Relaxed structures: P63/mmc Zr2N2S(0001) on R-3m KTbS2(0001)

8 cells of Zr2N2S(0001) on 6 of KTbS2(0001), with [11-20] along [1-100]; the film is strained by −3.2% and −3.2% in the plane and +2.5% along its normal. The learned potential PET-MAD placed the film on the substrate, for up to three pairs of terminations. DFT then relaxed up to 6 Å on each side of the interface, with the rest of the substrate held and the rest of the film rigid, and the same atoms of each slab alone.

The interface (18 K, 64 N, 68 S, 18 Tb and 64 Zr atoms), relaxed in r2SCAN+rVV10:
232
Lattice="-6.0574 -3.4972 0 6.0574 -10.4917 0 0 0 64" pbc="T T F"
K 1.992 -10.509 7.653
K -0.027 -7.011 7.653
K -2.046 -3.514 7.653
S 0.006 -11.652 9.525
S -2.013 -8.155 9.525
S 2.008 -8.165 9.487
S -4.032 -4.658 9.525
S -0.011 -4.668 9.487
S -2.03 -1.171 9.487
Tb -0.022 -9.338 11.008
Tb 4.054 -9.319 10.959
Tb -2.041 -5.841 11.008
Tb 2.035 -5.822 10.959
Tb -4.061 -2.344 11.008
Tb 0.015 -2.325 10.959
S 2.035 -10.481 12.468
S 6.04 -10.5 12.47
S 0.015 -6.984 12.468
S 4.021 -7.003 12.47
S -2.004 -3.486 12.468
S 2.002 -3.506 12.47
K 0 -11.657 14.598
K -2.019 -8.16 14.598
K 2.019 -8.16 14.598
K -4.038 -4.663 14.598
K 0 -4.663 14.598
K -2.019 -1.166 14.598
S 0 -9.326 16.747
S 4.038 -9.326 16.747
S -2.019 -5.829 16.747
S 2.019 -5.829 16.747
S -4.038 -2.332 16.747
S 0 -2.332 16.747
Tb 2.019 -10.492 18.236
Tb 0 -6.995 18.236
Tb 4.038 -6.994 18.236
Tb -2.019 -3.497 18.236
Tb 2.019 -3.497 18.236
Tb 0 0 18.236
S 0 -11.657 19.726
S -2.019 -8.16 19.726
S 2.019 -8.16 19.726
S -4.038 -4.663 19.726
S 0 -4.663 19.726
S -2.019 -1.166 19.726
K 0 -9.326 21.874
K 4.038 -9.326 21.874
K -2.019 -5.829 21.874
K 2.019 -5.829 21.874
K -4.038 -2.332 21.874
K 0 -2.332 21.874
S 0.011 -13.98 23.996
S -2.009 -10.485 23.998
S 2.005 -10.497 23.991
S -4.025 -6.989 23.999
S -0.013 -7.004 23.995
S -2.032 -3.505 23.992
Tb -0.018 -11.664 25.524
Tb 4.052 -11.646 25.477
Tb -2.036 -8.175 25.525
Tb 2.034 -8.153 25.484
Tb -4.059 -4.672 25.517
Tb 0.017 -4.655 25.479
S 2.022 -12.81 26.968
S 0.014 -9.325 26.985
S 4.033 -9.33 26.956
S -2.012 -5.827 26.971
S 2.011 -5.833 26.957
S -0.007 -2.334 26.954
K -2.034 -3.491 28.833
K 2.069 -10.48 28.908
K -0.002 -6.991 28.873
N 1.573 -12.195 31.65
N 1.547 -8.724 31.649
N -1.467 -10.466 31.688
N 4.568 -10.475 31.664
N -1.445 -6.967 31.665
N -4.487 -5.219 31.676
N 1.541 -5.239 31.678
N -1.48 -3.477 31.661
Zr -2.483 -8.719 32.24
Zr -5.51 -3.468 32.224
Zr 0.537 -10.466 32.3
Zr 3.577 -8.715 32.26
Zr 0.556 -6.974 32.334
Zr -2.481 -5.231 32.29
Zr 0.552 -3.471 32.253
Zr -2.48 -1.719 32.308
S -0.459 -12.228 34.141
S -3.488 -6.979 34.142
S -3.499 -3.473 34.149
S -0.452 -1.722 34.142
S 2.566 -10.46 34.156
S -0.469 -8.722 34.16
S 2.577 -6.972 34.153
S -0.463 -5.213 34.16
Zr 0.548 -10.467 36.098
Zr -2.481 -8.719 36.096
Zr 3.577 -8.719 36.096
Zr 0.547 -6.969 36.101
Zr -2.481 -5.22 36.096
Zr -5.509 -3.473 36.092
Zr 0.547 -3.472 36.094
Zr -2.481 -1.723 36.096
N 1.559 -12.218 36.565
N -1.47 -10.471 36.566
N 4.589 -10.47 36.565
N 1.559 -8.72 36.566
N -1.471 -6.972 36.566
N -4.498 -5.224 36.564
N 1.559 -5.223 36.565
N -1.47 -3.474 36.565
N 0.548 -10.468 38.329
N -2.48 -8.719 38.329
N 3.577 -8.719 38.329
N 0.548 -6.971 38.329
N -2.48 -5.222 38.329
N -5.509 -3.474 38.329
N 0.548 -3.474 38.329
N -2.48 -1.725 38.329
Zr 1.559 -12.217 38.82
Zr -1.47 -10.469 38.82
Zr 4.587 -10.469 38.82
Zr 1.559 -8.72 38.82
Zr -1.47 -6.971 38.82
Zr -4.499 -5.223 38.82
Zr 1.559 -5.223 38.82
Zr -1.47 -3.474 38.82
S -0.461 -12.219 40.743
S 2.568 -10.47 40.743
S -0.461 -8.721 40.743
S -3.49 -6.973 40.743
S 2.568 -6.973 40.743
S -0.461 -5.224 40.743
S -3.49 -3.476 40.743
S -0.461 -1.727 40.743
Zr 1.557 -12.219 42.666
Zr -1.471 -10.471 42.666
Zr 4.586 -10.471 42.666
Zr 1.557 -8.722 42.666
Zr -1.471 -6.974 42.666
Zr -4.5 -5.225 42.666
Zr 1.557 -5.225 42.666
Zr -1.471 -3.476 42.666
N 0.547 -10.47 43.157
N -2.482 -8.722 43.157
N 3.576 -8.722 43.157
N 0.547 -6.973 43.157
N -2.482 -5.225 43.157
N -5.51 -3.476 43.157
N 0.547 -3.476 43.157
N -2.482 -1.727 43.157
N 1.558 -12.219 44.91
N -1.471 -10.471 44.91
N 4.587 -10.471 44.91
N 1.558 -8.722 44.91
N -1.471 -6.973 44.91
N -4.499 -5.225 44.91
N 1.558 -5.225 44.91
N -1.471 -3.476 44.91
Zr 0.548 -10.47 45.402
Zr -2.48 -8.721 45.402
Zr 3.577 -8.721 45.402
Zr 0.548 -6.973 45.402
Zr -2.48 -5.224 45.402
Zr -5.509 -3.475 45.402
Zr 0.548 -3.475 45.402
Zr -2.48 -1.727 45.402
S -0.459 -12.218 47.325
S 2.569 -10.469 47.325
S -0.459 -8.721 47.325
S -3.488 -6.972 47.325
S 2.569 -6.972 47.325
S -0.459 -5.223 47.325
S -3.488 -3.475 47.325
S -0.459 -1.726 47.325
Zr 0.549 -10.469 49.249
Zr -2.48 -8.72 49.249
Zr 3.578 -8.72 49.249
Zr 0.549 -6.972 49.249
Zr -2.48 -5.223 49.249
Zr -5.508 -3.475 49.249
Zr 0.549 -3.474 49.249
Zr -2.48 -1.726 49.249
N 1.559 -12.217 49.74
N -1.47 -10.469 49.74
N 4.588 -10.469 49.74
N 1.559 -8.72 49.74
N -1.47 -6.971 49.74
N -4.499 -5.223 49.74
N 1.559 -5.223 49.74
N -1.47 -3.474 49.74
N 0.548 -10.468 51.493
N -2.48 -8.719 51.493
N 3.577 -8.719 51.493
N 0.548 -6.971 51.493
N -2.48 -5.222 51.493
N -5.509 -3.474 51.493
N 0.548 -3.474 51.493
N -2.48 -1.725 51.493
Zr 1.557 -12.216 51.977
Zr -1.471 -10.468 51.977
Zr 4.586 -10.468 51.977
Zr 1.557 -8.719 51.977
Zr -1.471 -6.971 51.977
Zr -4.5 -5.222 51.977
Zr 1.557 -5.222 51.977
Zr -1.471 -3.473 51.977
S -0.463 -12.219 53.888
S 2.565 -10.47 53.888
S -0.463 -8.721 53.888
S -3.492 -6.973 53.888
S 2.565 -6.973 53.888
S -0.463 -5.224 53.888
S -3.492 -3.476 53.888
S -0.463 -1.727 53.888
Zr 1.556 -12.216 55.781
Zr -1.473 -10.468 55.781
Zr 4.584 -10.468 55.781
Zr 1.556 -8.719 55.781
Zr -1.473 -6.971 55.781
Zr -4.502 -5.222 55.781
Zr 1.556 -5.222 55.781
Zr -1.473 -3.474 55.781
N 0.545 -10.467 56.377
N -2.484 -8.719 56.377
N 3.573 -8.719 56.377
N 0.545 -6.97 56.377
N -2.484 -5.221 56.377
N -5.513 -3.473 56.377
N 0.545 -3.473 56.377
N -2.484 -1.724 56.377

The strained slab of P63/mmc Zr2N2S(0001) alone (64 N, 32 S and 64 Zr atoms), relaxed in r2SCAN+rVV10:
160
Lattice="-6.0574 -3.4972 0 6.0574 -10.4917 0 0 0 38.4" pbc="T T F"
N 1.558 -12.217 6.857
N -1.471 -10.468 6.857
N 4.587 -10.468 6.857
N 1.558 -8.719 6.857
N -1.471 -6.971 6.857
N -4.499 -5.222 6.857
N 1.558 -5.222 6.857
N -1.471 -3.473 6.857
Zr 0.548 -10.467 7.432
Zr -2.481 -8.719 7.432
Zr 3.577 -8.719 7.432
Zr 0.548 -6.97 7.432
Zr -2.481 -5.222 7.432
Zr -5.509 -3.473 7.432
Zr 0.548 -3.473 7.432
Zr -2.481 -1.724 7.432
S -0.461 -12.217 9.331
S 2.568 -10.469 9.331
S -0.461 -8.72 9.331
S -3.49 -6.971 9.33
S 2.568 -6.971 9.33
S -0.461 -5.223 9.331
S -3.49 -3.474 9.331
S -0.461 -1.726 9.331
Zr 0.548 -10.468 11.246
Zr -2.481 -8.72 11.246
Zr 3.577 -8.72 11.246
Zr 0.548 -6.971 11.246
Zr -2.481 -5.222 11.246
Zr -5.509 -3.474 11.246
Zr 0.548 -3.474 11.246
Zr -2.481 -1.725 11.246
N 1.558 -12.218 11.737
N -1.471 -10.469 11.737
N 4.587 -10.47 11.737
N 1.558 -8.721 11.737
N -1.471 -6.972 11.737
N -4.499 -5.224 11.737
N 1.558 -5.224 11.737
N -1.471 -3.475 11.737
N 0.548 -10.469 13.49
N -2.481 -8.721 13.49
N 3.577 -8.721 13.49
N 0.548 -6.972 13.49
N -2.481 -5.223 13.49
N -5.509 -3.475 13.49
N 0.548 -3.475 13.49
N -2.481 -1.726 13.49
Zr 1.558 -12.218 13.982
Zr -1.47 -10.47 13.982
Zr 4.587 -10.47 13.982
Zr 1.558 -8.721 13.982
Zr -1.47 -6.973 13.982
Zr -4.499 -5.224 13.982
Zr 1.558 -5.224 13.982
Zr -1.47 -3.475 13.982
S -0.461 -12.22 15.905
S 2.567 -10.471 15.905
S -0.461 -8.723 15.905
S -3.49 -6.974 15.905
S 2.567 -6.974 15.905
S -0.461 -5.225 15.905
S -3.49 -3.477 15.905
S -0.461 -1.728 15.905
Zr 1.557 -12.221 17.828
Zr -1.472 -10.472 17.828
Zr 4.586 -10.472 17.828
Zr 1.557 -8.723 17.828
Zr -1.472 -6.975 17.828
Zr -4.5 -5.226 17.828
Zr 1.557 -5.226 17.828
Zr -1.472 -3.477 17.828
N 0.547 -10.472 18.319
N -2.482 -8.723 18.319
N 3.575 -8.723 18.319
N 0.547 -6.974 18.319
N -2.482 -5.226 18.319
N -5.511 -3.477 18.319
N 0.547 -3.477 18.319
N -2.482 -1.729 18.319
N 1.558 -12.22 20.072
N -1.471 -10.472 20.072
N 4.587 -10.472 20.072
N 1.558 -8.723 20.072
N -1.471 -6.975 20.072
N -4.5 -5.226 20.072
N 1.558 -5.226 20.072
N -1.471 -3.477 20.072
Zr 0.548 -10.471 20.564
Zr -2.481 -8.722 20.564
Zr 3.577 -8.722 20.564
Zr 0.548 -6.974 20.564
Zr -2.481 -5.225 20.564
Zr -5.509 -3.477 20.564
Zr 0.548 -3.477 20.564
Zr -2.481 -1.728 20.564
S -0.459 -12.219 22.487
S 2.569 -10.47 22.487
S -0.46 -8.722 22.487
S -3.488 -6.973 22.487
S 2.569 -6.973 22.487
S -0.46 -5.225 22.487
S -3.488 -3.476 22.487
S -0.46 -1.728 22.487
Zr 0.549 -10.47 24.41
Zr -2.48 -8.722 24.41
Zr 3.577 -8.722 24.41
Zr 0.549 -6.973 24.41
Zr -2.48 -5.224 24.41
Zr -5.509 -3.476 24.41
Zr 0.549 -3.476 24.41
Zr -2.48 -1.727 24.41
N 1.559 -12.218 24.902
N -1.47 -10.47 24.902
N 4.587 -10.47 24.902
N 1.559 -8.721 24.902
N -1.47 -6.973 24.902
N -4.499 -5.224 24.902
N 1.559 -5.224 24.902
N -1.47 -3.475 24.902
N 0.548 -10.469 26.654
N -2.481 -8.721 26.654
N 3.577 -8.721 26.654
N 0.548 -6.972 26.654
N -2.481 -5.223 26.654
N -5.509 -3.475 26.654
N 0.548 -3.475 26.654
N -2.481 -1.726 26.654
Zr 1.557 -12.218 27.139
Zr -1.472 -10.469 27.139
Zr 4.586 -10.469 27.139
Zr 1.557 -8.72 27.139
Zr -1.472 -6.972 27.139
Zr -4.5 -5.223 27.139
Zr 1.557 -5.223 27.139
Zr -1.472 -3.475 27.139
S -0.464 -12.22 29.05
S 2.565 -10.471 29.05
S -0.464 -8.723 29.05
S -3.492 -6.974 29.05
S 2.565 -6.974 29.05
S -0.464 -5.225 29.05
S -3.492 -3.477 29.05
S -0.464 -1.728 29.05
Zr 1.556 -12.218 30.943
Zr -1.473 -10.469 30.943
Zr 4.584 -10.469 30.943
Zr 1.556 -8.72 30.943
Zr -1.473 -6.972 30.943
Zr -4.502 -5.223 30.943
Zr 1.556 -5.223 30.943
Zr -1.473 -3.475 30.943
N 0.544 -10.468 31.539
N -2.484 -8.72 31.539
N 3.573 -8.72 31.539
N 0.544 -6.971 31.539
N -2.484 -5.223 31.539
N -5.513 -3.474 31.539
N 0.544 -3.474 31.539
N -2.484 -1.725 31.539
